Relaxed structures from a DFT study of SiClF adsorbed on Si-terminated NiSi2(111)

They can include metastable forms and reference structures, such as a clean host or a free molecule. Learned potentials proposed many of the starting structures, and made any amorphous part.

A slab (ClFNi36Si73), relaxed in rev-vdW-DF2 with the first 54 atoms held:
111
Lattice="11.5344 0 0 -5.7672 9.9891 0 0 0 27.5" pbc="T T F"
Si 0 2.22 6
Si 3.845 2.22 6
Si 7.69 2.22 6
Si -1.922 5.55 6
Si 1.922 5.55 6
Si 5.767 5.55 6
Si -3.845 8.879 6
Si 0 8.879 6
Si 3.845 8.879 6
Ni 1.922 1.11 6.785
Ni 5.767 1.11 6.785
Ni 9.612 1.11 6.785
Ni 0 4.44 6.785
Ni 3.845 4.44 6.785
Ni 7.69 4.44 6.785
Ni -1.922 7.769 6.785
Ni 1.922 7.769 6.785
Ni 5.767 7.769 6.785
Si 0 0 7.57
Si 3.845 0 7.57
Si 7.69 0 7.57
Si -1.922 3.33 7.57
Si 1.922 3.33 7.57
Si 5.767 3.33 7.57
Si -3.845 6.659 7.57
Si 0 6.659 7.57
Si 3.845 6.659 7.57
Si 1.922 1.11 9.139
Si 5.767 1.11 9.139
Si 9.612 1.11 9.139
Si 0 4.44 9.139
Si 3.845 4.44 9.139
Si 7.69 4.44 9.139
Si -1.922 7.769 9.139
Si 1.922 7.769 9.139
Si 5.767 7.769 9.139
Ni 0 0 9.924
Ni 3.845 0 9.924
Ni 7.69 0 9.924
Ni -1.922 3.33 9.924
Ni 1.922 3.33 9.924
Ni 5.767 3.33 9.924
Ni -3.845 6.659 9.924
Ni 0 6.659 9.924
Ni 3.845 6.659 9.924
Si 0 2.22 10.709
Si 3.845 2.22 10.709
Si 7.69 2.22 10.709
Si -1.922 5.55 10.709
Si 1.922 5.55 10.709
Si 5.767 5.55 10.709
Si -3.845 8.879 10.709
Si 0 8.879 10.709
Si 3.845 8.879 10.709
Si 3.875 0 12.271
Si -1.885 3.313 12.279
Si 1.969 3.298 12.271
Si 5.812 3.318 12.278
Si -3.807 6.646 12.279
Si 0.031 6.639 12.278
Si 3.88 6.629 12.275
Si -5.739 9.969 12.271
Si 1.947 9.978 12.274
Ni 1.962 5.502 13.045
Ni 0.014 8.875 13.044
Ni 0.047 2.19 13.053
Ni 3.905 2.214 13.1
Ni 7.73 2.198 13.065
Ni -1.884 5.532 13.063
Ni 5.805 5.536 13.062
Ni -3.812 8.877 13.051
Ni 3.873 8.856 13.059
Si 1.937 7.736 13.747
Si 9.658 1.09 13.843
Si 5.81 7.754 13.839
Si 1.976 1.099 13.867
Si 5.825 1.087 13.905
Si 0.039 4.406 13.855
Si 3.894 4.435 13.903
Si 7.728 4.418 13.865
Si -1.895 7.755 13.854
Si 0.066 2.174 15.434
Si 1.98 5.483 15.444
Si 3.864 8.825 15.431
Si -3.794 8.864 15.432
Si 0.029 8.866 15.444
Si 3.945 2.213 15.491
Si 7.766 2.205 15.463
Si -1.855 5.523 15.451
Si 5.848 5.525 15.461
Ni 1.887 7.683 15.975
Ni 9.683 1.062 16.135
Ni 5.82 7.756 16.131
Ni 2.015 1.098 16.174
Ni 5.874 1.081 16.23
Ni 0.054 4.371 16.16
Ni 3.929 4.45 16.231
Ni 7.768 4.419 16.173
Ni -1.897 7.752 16.16
Si -1.861 3.27 16.903
Si 1.992 3.322 16.901
Si 5.85 3.314 16.936
Si -3.81 6.647 16.896
Si 0.035 6.616 16.878
Si -5.691 9.969 16.877
Si -1.839 9.958 16.902
Si 3.854 6.741 16.985
Si 2.052 9.86 16.985
Si 2.935 8.291 18.619
F 1.783 7.625 19.537
Cl 4.282 9.063 20.021

A slab (ClFNi36Si73), relaxed in rev-vdW-DF2 with the first 54 atoms held:
111
Lattice="11.5344 0 0 -5.7672 9.9891 0 0 0 27.5" pbc="T T F"
Si 0 2.22 6
Si 3.845 2.22 6
Si 7.69 2.22 6
Si -1.922 5.55 6
Si 1.922 5.55 6
Si 5.767 5.55 6
Si -3.845 8.879 6
Si 0 8.879 6
Si 3.845 8.879 6
Ni 1.922 1.11 6.785
Ni 5.767 1.11 6.785
Ni 9.612 1.11 6.785
Ni 0 4.44 6.785
Ni 3.845 4.44 6.785
Ni 7.69 4.44 6.785
Ni -1.922 7.769 6.785
Ni 1.922 7.769 6.785
Ni 5.767 7.769 6.785
Si 0 0 7.57
Si 3.845 0 7.57
Si 7.69 0 7.57
Si -1.922 3.33 7.57
Si 1.922 3.33 7.57
Si 5.767 3.33 7.57
Si -3.845 6.659 7.57
Si 0 6.659 7.57
Si 3.845 6.659 7.57
Si 1.922 1.11 9.139
Si 5.767 1.11 9.139
Si 9.612 1.11 9.139
Si 0 4.44 9.139
Si 3.845 4.44 9.139
Si 7.69 4.44 9.139
Si -1.922 7.769 9.139
Si 1.922 7.769 9.139
Si 5.767 7.769 9.139
Ni 0 0 9.924
Ni 3.845 0 9.924
Ni 7.69 0 9.924
Ni -1.922 3.33 9.924
Ni 1.922 3.33 9.924
Ni 5.767 3.33 9.924
Ni -3.845 6.659 9.924
Ni 0 6.659 9.924
Ni 3.845 6.659 9.924
Si 0 2.22 10.709
Si 3.845 2.22 10.709
Si 7.69 2.22 10.709
Si -1.922 5.55 10.709
Si 1.922 5.55 10.709
Si 5.767 5.55 10.709
Si -3.845 8.879 10.709
Si 0 8.879 10.709
Si 3.845 8.879 10.709
Si -1.893 3.305 12.279
Si 1.956 3.307 12.28
Si 5.798 3.314 12.271
Si -3.802 6.644 12.275
Si 0.031 6.627 12.279
Si 3.866 6.644 12.274
Si -5.735 9.974 12.278
Si -1.872 9.965 12.271
Si 1.935 9.963 12.271
Ni -3.784 8.87 13.041
Ni 3.852 8.87 13.04
Ni 0.033 2.198 13.061
Ni 3.893 2.195 13.055
Ni 7.707 2.193 13.053
Ni -1.893 5.524 13.063
Ni 1.961 5.527 13.066
Ni 5.801 5.534 13.057
Ni 0.034 8.83 13.101
Si 5.802 7.773 13.739
Si 3.885 4.41 13.845
Si 7.722 4.411 13.842
Si 1.968 1.093 13.855
Si 5.802 1.069 13.868
Si 9.638 1.094 13.854
Si 0.037 4.419 13.866
Si -1.896 7.73 13.906
Si 1.97 7.732 13.907
Si 0.055 2.178 15.448
Si 3.915 2.186 15.436
Si 7.726 2.184 15.435
Si 5.821 5.56 15.43
Si -3.761 8.861 15.442
Si 3.867 8.862 15.442
Si -1.865 5.494 15.464
Si 1.974 5.493 15.467
Si 0.052 8.795 15.494
Ni 5.821 7.842 15.961
Ni 3.92 4.403 16.139
Ni 7.724 4.402 16.135
Ni 5.821 1.036 16.175
Ni 2.005 1.097 16.16
Ni 9.639 1.097 16.16
Ni 0.054 4.385 16.172
Ni -1.894 7.692 16.236
Ni 1.999 7.693 16.233
Si -1.895 3.306 16.896
Si 2.001 3.307 16.903
Si 5.821 3.274 16.877
Si 0.052 6.597 16.938
Si -1.885 9.934 16.903
Si 1.99 9.933 16.905
Si -5.715 9.976 16.868
Si 4.027 6.619 16.989
Si 7.61 6.618 16.992
Si 5.814 6.597 18.638
F 5.815 5.328 19.645
Cl 5.807 8.24 19.918

A slab (ClFNi36Si73), relaxed in rev-vdW-DF2 with the first 54 atoms held:
111
Lattice="11.5344 0 0 -5.7672 9.9891 0 0 0 27.5" pbc="T T F"
Si 0 2.22 6
Si 3.845 2.22 6
Si 7.69 2.22 6
Si -1.922 5.55 6
Si 1.922 5.55 6
Si 5.767 5.55 6
Si -3.845 8.879 6
Si 0 8.879 6
Si 3.845 8.879 6
Ni 1.922 1.11 6.785
Ni 5.767 1.11 6.785
Ni 9.612 1.11 6.785
Ni 0 4.44 6.785
Ni 3.845 4.44 6.785
Ni 7.69 4.44 6.785
Ni -1.922 7.769 6.785
Ni 1.922 7.769 6.785
Ni 5.767 7.769 6.785
Si 0 0 7.57
Si 3.845 0 7.57
Si 7.69 0 7.57
Si -1.922 3.33 7.57
Si 1.922 3.33 7.57
Si 5.767 3.33 7.57
Si -3.845 6.659 7.57
Si 0 6.659 7.57
Si 3.845 6.659 7.57
Si 1.922 1.11 9.139
Si 5.767 1.11 9.139
Si 9.612 1.11 9.139
Si 0 4.44 9.139
Si 3.845 4.44 9.139
Si 7.69 4.44 9.139
Si -1.922 7.769 9.139
Si 1.922 7.769 9.139
Si 5.767 7.769 9.139
Ni 0 0 9.924
Ni 3.845 0 9.924
Ni 7.69 0 9.924
Ni -1.922 3.33 9.924
Ni 1.922 3.33 9.924
Ni 5.767 3.33 9.924
Ni -3.845 6.659 9.924
Ni 0 6.659 9.924
Ni 3.845 6.659 9.924
Si 0 2.22 10.709
Si 3.845 2.22 10.709
Si 7.69 2.22 10.709
Si -1.922 5.55 10.709
Si 1.922 5.55 10.709
Si 5.767 5.55 10.709
Si -3.845 8.879 10.709
Si 0 8.879 10.709
Si 3.845 8.879 10.709
Si -1.894 3.315 12.28
Si 1.951 3.302 12.275
Si 5.802 3.31 12.279
Si 0.032 6.641 12.271
Si 3.883 6.648 12.275
Si -3.811 6.661 12.272
Si -5.747 9.977 12.278
Si -1.907 9.958 12.272
Si 1.949 9.972 12.28
Ni 3.872 2.173 13.041
Ni 5.821 5.549 13.041
Ni 0.033 2.206 13.062
Ni 7.721 2.202 13.061
Ni -1.888 5.545 13.054
Ni 1.957 5.529 13.057
Ni -3.836 8.874 13.103
Ni 0.021 8.852 13.054
Ni 3.873 8.857 13.063
Si 3.899 4.408 13.742
Si 0.028 4.425 13.844
Si 1.949 7.752 13.844
Si 1.948 1.106 13.907
Si 5.8 1.08 13.854
Si 9.648 1.089 13.866
Si 7.732 4.426 13.854
Si 5.783 7.749 13.907
Si -1.904 7.759 13.867
Si 3.894 2.156 15.441
Si 7.734 2.194 15.447
Si -1.866 5.538 15.436
Si 2.011 5.498 15.43
Si 5.846 5.538 15.441
Si 0.038 8.836 15.436
Si 0.029 2.2 15.466
Si -3.843 8.878 15.495
Si 3.877 8.863 15.466
Ni 3.986 4.358 15.963
Ni 0.056 4.43 16.137
Ni 1.958 7.725 16.137
Ni 5.822 1.048 16.16
Ni 1.949 1.125 16.235
Ni 9.645 1.091 16.171
Ni 7.771 4.423 16.16
Ni 5.767 7.737 16.235
Ni -1.91 7.762 16.172
Si -1.854 3.319 16.898
Si 5.832 3.292 16.864
Si -3.824 6.63 16.903
Si 0.026 6.644 16.882
Si 1.965 9.935 16.898
Si -5.745 9.975 16.942
Si -1.887 9.986 16.903
Si 2.03 3.421 16.993
Si 3.818 6.519 16.995
Si 2.892 4.987 18.639
F 1.792 5.62 19.646
Cl 4.313 4.163 19.92

A slab (ClFNi36Si73), relaxed in rev-vdW-DF2 with the first 54 atoms held:
111
Lattice="11.5344 0 0 -5.7672 9.9891 0 0 0 27.5" pbc="T T F"
Si 0 2.22 6
Si 3.845 2.22 6
Si 7.69 2.22 6
Si -1.922 5.55 6
Si 1.922 5.55 6
Si 5.767 5.55 6
Si -3.845 8.879 6
Si 0 8.879 6
Si 3.845 8.879 6
Ni 1.922 1.11 6.785
Ni 5.767 1.11 6.785
Ni 9.612 1.11 6.785
Ni 0 4.44 6.785
Ni 3.845 4.44 6.785
Ni 7.69 4.44 6.785
Ni -1.922 7.769 6.785
Ni 1.922 7.769 6.785
Ni 5.767 7.769 6.785
Si 0 0 7.57
Si 3.845 0 7.57
Si 7.69 0 7.57
Si -1.922 3.33 7.57
Si 1.922 3.33 7.57
Si 5.767 3.33 7.57
Si -3.845 6.659 7.57
Si 0 6.659 7.57
Si 3.845 6.659 7.57
Si 1.922 1.11 9.139
Si 5.767 1.11 9.139
Si 9.612 1.11 9.139
Si 0 4.44 9.139
Si 3.845 4.44 9.139
Si 7.69 4.44 9.139
Si -1.922 7.769 9.139
Si 1.922 7.769 9.139
Si 5.767 7.769 9.139
Ni 0 0 9.924
Ni 3.845 0 9.924
Ni 7.69 0 9.924
Ni -1.922 3.33 9.924
Ni 1.922 3.33 9.924
Ni 5.767 3.33 9.924
Ni -3.845 6.659 9.924
Ni 0 6.659 9.924
Ni 3.845 6.659 9.924
Si 0 2.22 10.709
Si 3.845 2.22 10.709
Si 7.69 2.22 10.709
Si -1.922 5.55 10.709
Si 1.922 5.55 10.709
Si 5.767 5.55 10.709
Si -3.845 8.879 10.709
Si 0 8.879 10.709
Si 3.845 8.879 10.709
Si -1.902 3.315 12.274
Si 1.965 3.315 12.274
Si 5.798 3.297 12.278
Si 0.032 6.643 12.278
Si 3.894 6.635 12.271
Si 7.703 6.633 12.271
Si -5.737 9.975 12.271
Si -1.892 9.963 12.279
Si 1.955 9.965 12.279
Ni -1.914 5.54 13.044
Ni 1.983 5.54 13.044
Ni 0.033 2.207 13.058
Ni 3.874 2.194 13.062
Ni 7.727 2.196 13.065
Ni 5.801 5.501 13.1
Ni -3.828 8.853 13.051
Ni 0.033 8.855 13.063
Ni 3.893 8.854 13.053
Si 0.035 4.445 13.747
Si 1.955 1.081 13.839
Si 9.651 1.081 13.842
Si 5.804 1.088 13.865
Si 3.872 4.401 13.903
Si 7.736 4.402 13.905
Si 5.802 7.729 13.866
Si -1.898 7.753 13.854
Si 1.969 7.753 13.855
Si 0.053 2.231 15.43
Si -1.899 5.532 15.444
Si 2.006 5.532 15.444
Si -3.808 8.843 15.432
Si 3.915 8.845 15.433
Si 3.904 2.162 15.461
Si 7.738 2.162 15.463
Si 5.82 5.466 15.491
Si 0.054 8.835 15.451
Ni 0.054 4.514 15.975
Ni 1.957 1.072 16.13
Ni 9.686 1.073 16.135
Ni 5.821 1.053 16.173
Ni 3.875 4.362 16.232
Ni 7.764 4.362 16.23
Ni 5.821 7.696 16.174
Ni -1.897 7.757 16.16
Ni 2.006 7.757 16.16
Si 5.819 3.267 16.936
Si -3.779 6.603 16.902
Si 3.884 6.604 16.901
Si 0.052 6.651 16.878
Si -5.714 9.934 16.876
Si -1.897 9.966 16.896
Si 2.002 9.967 16.903
Si -1.749 3.284 16.984
Si 1.852 3.282 16.984
Si 0.05 3.305 18.617
F 0.051 4.636 19.534
Cl 0.057 1.752 20.018
